Relaxed surfaces of BrI3Cu4 (Pm)

Miller indices refer to the conventional cell with roughly a = 7.1 Å, b = 4.1 Å, c = 7.3 Å, beta = 90.2°. A slab's termination, or an adsorbate's site, needn't be the most stable one. Unless it was free, the lattice is the bulk crystal's, which may come from another functional.

A (10-2) slab (4 Br, 16 Cu and 12 I atoms), relaxed in r2SCAN with the first 14 atoms held:
32
Lattice="4.0953 0 0 0 15.9825 0 0 0 28.6031" pbc="T T F"
I 2.048 1.597 11.657
I 0 8.497 12.065
Cu 2.048 10.119 12.627
Cu 2.048 12.784 12.712
Br 0 14.348 13.094
I 2.048 5.357 13.678
Cu 0 6.949 14.225
Cu 0 9.73 14.329
I 2.048 11.324 14.925
I 0 2.242 15.334
Cu 2.048 3.863 15.896
Cu 2.048 6.528 15.981
Br 0 8.092 16.362
I 2.048 15.084 16.946
I 2.048 1.818 6.361
Cu 0 2.273 7.906
Cu 2.048 0.566 8.651
I 0 14.856 8.852
Br 0 4.347 9.16
Cu 2.048 2.945 9.473
Cu 0 1.103 10.162
I 2.048 11.628 10.354
Cu 0 13.081 11.09
Cu 0 0.635 17.519
Cu 0 3.548 17.563
I 2.048 5.113 18.19
Cu 2.048 13.603 19.086
Cu 2.048 0.153 19.331
I 0 12.044 19.318
Br 0 1.914 19.542
Cu 0 14.391 20.394
I 2.048 15.237 21.747

A (102) slab (4 Br, 16 Cu and 12 I atoms), relaxed in r2SCAN with the first 16 atoms held:
32
Lattice="4.0953 0 0 0 15.8964 0 0 0 29.5362" pbc="T T F"
Cu 2.048 7.241 11.929
I 2.048 9.892 11.872
I 0 2.9 12.537
Cu 0 5.557 12.582
Cu 0 10.308 13.522
Br 0 12.912 13.713
I 2.048 6.012 14.202
Cu 2.048 8.687 14.17
I 2.048 0.242 15.158
Cu 2.048 13.488 15.216
I 0 9.147 15.823
Cu 0 11.804 15.869
Cu 0 0.658 16.808
Br 0 3.262 16.999
I 2.048 12.259 17.489
Cu 2.048 14.933 17.456
Br 0 0.389 7.53
Cu 2.048 1.315 8.638
I 2.048 3.882 8.674
Cu 0 2.939 9.939
Cu 0 0.384 9.953
Br 0 6.746 10.51
Cu 2.048 1.893 11.102
I 2.048 15.182 11.106
I 2.048 6.536 18.239
Cu 2.048 3.998 18.662
I 0 15.413 19.114
Cu 0 2.226 19.159
Cu 0 5.854 19.654
I 2.048 2.567 20.821
Cu 2.048 5.161 20.973
I 0 6.16 22.209

A (001) slab (2 Br, 8 Cu and 6 I atoms), relaxed in r2SCAN with the first 8 atoms held:
16
Lattice="4.0953 0 0 0 7.0583 0 0 0 25.5507" pbc="T T F"
Cu 2.048 1.152 9.735
Cu 0 4.702 9.787
I 0 2.329 10.984
I 2.048 5.859 11.009
I 2.048 1.197 14.542
Br 0 4.727 14.765
Cu 0 2.333 15.808
Cu 2.048 5.936 15.827
I 2.048 1.147 7.134
Br 0 4.676 7.37
Cu 0 2.281 8.404
Cu 2.048 5.89 8.424
Cu 2.048 1.202 17.134
Cu 0 4.747 17.188
I 0 2.375 18.39
I 2.048 5.911 18.41

A (10-1) slab (3 Br, 12 Cu and 9 I atoms), relaxed in r2SCAN with the first 12 atoms held:
24
Lattice="4.0953 0 0 0 10.2612 0 0 0 28.8363" pbc="T T F"
Cu 0 1.577 11.456
I 2.048 3.278 11.514
I 2.048 7.486 12.231
Cu 0 9.169 12.243
Br 0 0.672 13.905
Cu 2.048 9.329 14.042
I 0 5.06 14.794
Cu 2.048 6.776 14.81
Cu 0 6.95 16.547
I 2.048 8.65 16.605
I 2.048 2.597 17.323
Cu 0 4.28 17.334
I 2.048 2.044 6.851
Cu 0 3.05 8.041
Br 0 5.418 8.609
Cu 2.048 4.128 9.074
Cu 2.048 1.606 9.46
I 0 10.021 9.681
Br 0 6.057 18.942
Cu 2.048 4.322 19.27
Cu 2.048 1.834 19.81
I 0 0.409 20.493
Cu 0 2.96 20.842
I 2.048 4.194 21.846
